Relaxed structures from a DFT study of C on O's site next to C on Si's site in SiO2 (P3221)

They can include metastable forms, forms that only their symmetry keeps from distorting, and reference structures, such as a clean host or a free molecule. Many lattices were held, and may come from another functional. Learned potentials proposed many of the starting structures, and made any amorphous part.

A supercell with the defect (2 C, 47 O and 23 Si atoms, charge +1, net moment 1 μB), relaxed in r2SCAN:
72
Lattice="0 -8.5203 -5.416 0 8.5203 -5.416 9.8384 0 -5.416" pbc="T T T"
O 8.184 0.552 -13.678
O 8.573 3.153 -13.417
O 6.334 -1.263 -13.17
Si 9.7 -4.232 -12.69
Si 9.584 4.231 -12.719
Si 7.223 -0.074 -12.535
O 8.741 -3.142 -11.973
O 8.721 5.408 -12.007
O 6.24 1.055 -11.947
O 5.75 3.618 -11.571
O 3.276 -0.634 -11.545
O 8.176 -0.626 -11.366
Si 3.805 -1.983 -10.844
Si 8.723 -2.026 -10.797
Si 6.137 2.23 -10.847
Si 8.68 6.506 -10.818
O 9.433 -6.642 -10.173
O 5.262 -1.699 -10.213
O 7.567 2.391 -10.106
C 6.547 -6.492 -9.927
O 2.265 2.241 -9.897
O 4.956 1.842 -9.82
O 2.778 -2.466 -9.697
O 7.72 -2.503 -9.611
O 7.715 5.974 -9.635
O 5.422 -6.49 -9.187
Si 8.275 -6.572 -9.059
Si 1.315 -2.225 -9.06
Si 6.245 -2.183 -9.028
Si 3.569 1.925 -9.016
Si 8.727 2.012 -9.048
Si 6.267 6.203 -8.97
O 0.74 -3.609 -8.471
O 5.678 -3.537 -8.375
O 8.4 0.575 -8.36
O 5.736 4.778 -8.385
O 3.386 0.526 -8.239
O 3.699 -5.24 -7.856
O 6.315 -0.989 -7.915
O 3.674 3.132 -7.931
O 8.741 3.135 -7.883
O 1.406 -1.159 -7.849
Si 7.377 0.019 -7.27
Si 4.686 4.195 -7.325
Si 4.764 -4.196 -7.22
Si 2.344 -0.056 -7.144
O 6.536 1.465 -6.872
O 1.291 -7.445 -6.604
O 1.407 1.132 -6.593
O 3.875 -3.067 -6.513
O 3.927 5.331 -6.511
O 0.864 -4.866 -6.175
O 5.59 3.343 -6.157
O 0.734 3.598 -6.183
O 8.068 -0.612 -5.979
O 3.204 -0.631 -5.901
C 6.254 2.274 -5.919
Si 1.014 -6.315 -5.486
Si 1.357 2.289 -5.473
Si 3.785 -2.011 -5.308
O 2.866 2.509 -4.855
O 0.376 -1.791 -4.824
O 0.308 6.818 -4.805
O 5.247 -1.752 -4.673
O 0.353 1.865 -4.282
O 2.813 -2.6 -4.16
Si 1.319 -2.306 -3.619
Si 3.761 2.123 -3.554
O 0.692 -3.665 -3.033
O 3.249 0.719 -2.957
O 1.402 -1.158 -2.488
Si 2.305 0.005 -1.837

A supercell with the defect (2 C, 47 O and 23 Si atoms, charge +1, net moment 1 μB), relaxed in HSE06:
72
Lattice="0 -8.5203 -5.416 0 8.5203 -5.416 9.8384 0 -5.416" pbc="T T T"
O 8.184 0.574 -13.671
O 8.582 3.169 -13.439
O 6.349 -1.257 -13.179
Si 9.698 -4.234 -12.688
Si 9.592 4.23 -12.723
Si 7.231 -0.073 -12.538
O 8.742 -3.156 -11.959
O 8.731 5.395 -11.998
O 6.245 1.041 -11.936
O 3.281 -0.654 -11.56
O 5.764 3.602 -11.587
O 8.188 -0.635 -11.382
Si 3.799 -1.993 -10.843
Si 8.718 -2.031 -10.798
Si 6.129 2.22 -10.848
Si 8.676 6.496 -10.819
O 9.422 -6.643 -10.181
O 5.245 -1.698 -10.199
O 7.544 2.379 -10.088
C 6.54 -6.489 -9.927
O 2.245 2.258 -9.88
O 4.928 1.85 -9.844
O 2.76 -2.47 -9.709
O 7.706 -2.496 -9.621
O 7.703 5.968 -9.647
O 5.414 -6.497 -9.207
Si 8.269 -6.561 -9.064
Si 1.308 -2.222 -9.06
Si 6.24 -2.175 -9.028
Si 3.558 1.94 -9.02
Si 8.717 2.016 -9.045
Si 6.265 6.208 -8.972
O 0.737 -3.597 -8.457
O 5.685 -3.523 -8.363
O 5.739 4.79 -8.378
O 8.407 0.584 -8.346
O 3.379 0.547 -8.239
O 3.713 -5.23 -7.867
O 1.416 -1.151 -7.86
O 6.321 -0.977 -7.925
O 3.687 3.142 -7.938
O 8.737 3.146 -7.892
Si 7.383 0.017 -7.27
Si 4.699 4.194 -7.323
Si 4.776 -4.199 -7.219
Si 2.35 -0.055 -7.148
O 6.547 1.456 -6.86
O 1.305 -7.456 -6.579
O 1.411 1.113 -6.574
O 3.889 -3.086 -6.492
O 3.943 5.316 -6.494
O 0.86 -4.882 -6.187
O 5.604 3.33 -6.17
O 0.736 3.578 -6.198
O 8.068 -0.629 -5.988
O 3.223 -0.642 -5.925
C 6.258 2.267 -5.923
Si 1.008 -6.32 -5.48
Si 1.351 2.28 -5.47
Si 3.787 -2.014 -5.309
O 0.363 -1.794 -4.817
O 2.852 2.504 -4.843
O 0.293 6.817 -4.794
O 5.238 -1.746 -4.661
O 0.334 1.871 -4.29
O 2.803 -2.587 -4.169
Si 1.317 -2.294 -3.619
Si 3.761 2.127 -3.554
O 0.703 -3.649 -3.018
O 3.253 0.732 -2.942
O 1.404 -1.14 -2.501
Si 2.312 0.006 -1.835

A supercell with the defect (2 C, 47 O and 23 Si atoms, charge +1, net moment 1 μB), relaxed in PBEsol:
72
Lattice="0 -8.5203 -5.416 0 8.5203 -5.416 9.8384 0 -5.416" pbc="T T T"
O 8.192 0.522 -13.694
O 8.545 3.143 -13.416
O 6.329 -1.286 -13.14
Si 9.7 -4.228 -12.692
Si 9.565 4.23 -12.727
Si 7.225 -0.079 -12.53
O 8.731 -3.126 -11.99
O 6.232 1.068 -11.968
O 8.702 5.424 -12.028
O 5.747 3.641 -11.557
O 3.28 -0.602 -11.528
O 8.185 -0.6 -11.341
Si 3.816 -1.969 -10.846
Si 8.735 -2.019 -10.795
Si 6.143 2.237 -10.849
Si 8.687 6.509 -10.815
O 9.417 -6.648 -10.195
O 5.289 -1.681 -10.232
O 7.585 2.4 -10.119
C 6.522 -6.497 -9.921
O 2.262 2.213 -9.908
O 4.97 1.834 -9.807
O 2.804 -2.469 -9.682
O 7.744 -2.51 -9.594
O 7.739 5.957 -9.615
O 5.43 -6.446 -9.155
Si 8.259 -6.586 -9.069
Si 1.325 -2.228 -9.062
Si 6.255 -2.183 -9.029
Si 3.568 1.911 -9.016
Si 8.734 2.002 -9.044
Si 6.277 6.189 -8.961
O 0.743 -3.627 -8.494
O 5.677 -3.555 -8.401
O 8.405 0.549 -8.372
O 5.743 4.75 -8.394
O 3.406 0.502 -8.235
O 6.301 -0.998 -7.894
O 3.637 3.134 -7.934
O 8.737 3.122 -7.866
O 3.67 -5.236 -7.835
O 1.398 -1.173 -7.83
Si 7.376 0.021 -7.261
Si 4.672 4.19 -7.329
Si 4.758 -4.187 -7.224
Si 2.344 -0.058 -7.135
O 6.558 1.484 -6.879
O 1.27 -7.432 -6.644
O 1.395 1.147 -6.619
O 3.871 -3.032 -6.539
O 3.915 5.351 -6.531
O 0.876 -4.841 -6.163
O 0.713 3.614 -6.17
O 5.546 3.333 -6.14
O 8.064 -0.596 -5.95
O 3.196 -0.606 -5.864
C 6.238 2.27 -5.909
Si 1.006 -6.314 -5.5
Si 1.353 2.295 -5.479
Si 3.795 -2.002 -5.301
O 2.872 2.53 -4.87
O 0.404 -1.784 -4.842
O 0.33 6.829 -4.822
O 5.269 -1.74 -4.674
O 0.371 1.846 -4.269
O 2.837 -2.628 -4.147
Si 1.33 -2.322 -3.622
Si 3.747 2.135 -3.552
O 0.685 -3.692 -3.055
O 3.257 0.707 -2.977
O 1.403 -1.18 -2.475
Si 2.303 0.006 -1.843

A supercell with the defect (2 C, 47 O and 23 Si atoms, charge +1, net moment 1 μB), relaxed in RPBE:
72
Lattice="0 -8.5203 -5.416 0 8.5203 -5.416 9.8384 0 -5.416" pbc="T T T"
O 8.23 0.51 -13.688
O 8.539 3.142 -13.384
O 6.307 -1.261 -13.157
Si 9.688 -4.23 -12.692
Si 9.571 4.234 -12.71
Si 7.229 -0.072 -12.533
O 8.7 -3.138 -11.987
O 6.243 1.092 -11.978
O 8.698 5.449 -12.045
O 3.273 -0.59 -11.505
O 5.718 3.666 -11.512
O 8.171 -0.604 -11.327
Si 3.804 -1.973 -10.841
Si 8.722 -2.03 -10.785
Si 6.167 2.254 -10.841
Si 8.685 6.534 -10.825
O 9.474 -6.631 -10.158
O 5.29 -1.698 -10.24
O 7.633 2.448 -10.154
O 2.345 2.264 -9.958
C 6.557 -6.503 -9.922
O 5.041 1.8 -9.76
O 2.799 -2.483 -9.666
O 7.74 -2.535 -9.574
O 7.745 5.967 -9.619
O 5.443 -6.502 -9.159
Si 8.289 -6.586 -9.055
Si 1.308 -2.227 -9.065
Si 6.239 -2.211 -9.021
Si 3.606 1.901 -9.018
Si 8.74 1.995 -9.049
Si 6.271 6.21 -8.982
O 0.709 -3.634 -8.519
O 5.658 -3.593 -8.406
O 8.352 0.536 -8.405
O 5.733 4.764 -8.416
O 3.38 0.474 -8.275
O 6.259 -1.026 -7.873
O 3.668 3.098 -7.898
O 3.661 -5.283 -7.813
O 1.359 -1.179 -7.816
O 8.733 3.093 -7.842
Si 7.334 0.018 -7.271
Si 4.68 4.202 -7.327
Si 4.73 -4.199 -7.214
Si 2.319 -0.052 -7.148
O 6.489 1.485 -6.894
O 1.271 -7.416 -6.654
O 3.828 -3.027 -6.56
O 1.375 1.172 -6.646
O 3.883 5.353 -6.544
O 0.894 -4.81 -6.165
O 5.612 3.4 -6.119
O 0.711 3.641 -6.123
O 8.053 -0.563 -5.953
O 3.184 -0.582 -5.87
C 6.252 2.294 -5.911
Si 1.046 -6.288 -5.502
Si 1.358 2.297 -5.471
Si 3.785 -1.989 -5.317
O 2.891 2.523 -4.875
O 0.399 -1.794 -4.836
O 0.336 6.862 -4.838
O 5.275 -1.719 -4.715
O 0.392 1.812 -4.251
O 2.848 -2.619 -4.141
Si 1.332 -2.333 -3.613
Si 3.76 2.101 -3.552
O 0.71 -3.723 -3.05
O 3.262 0.661 -2.995
O 1.38 -1.195 -2.451
Si 2.297 -0.001 -1.84
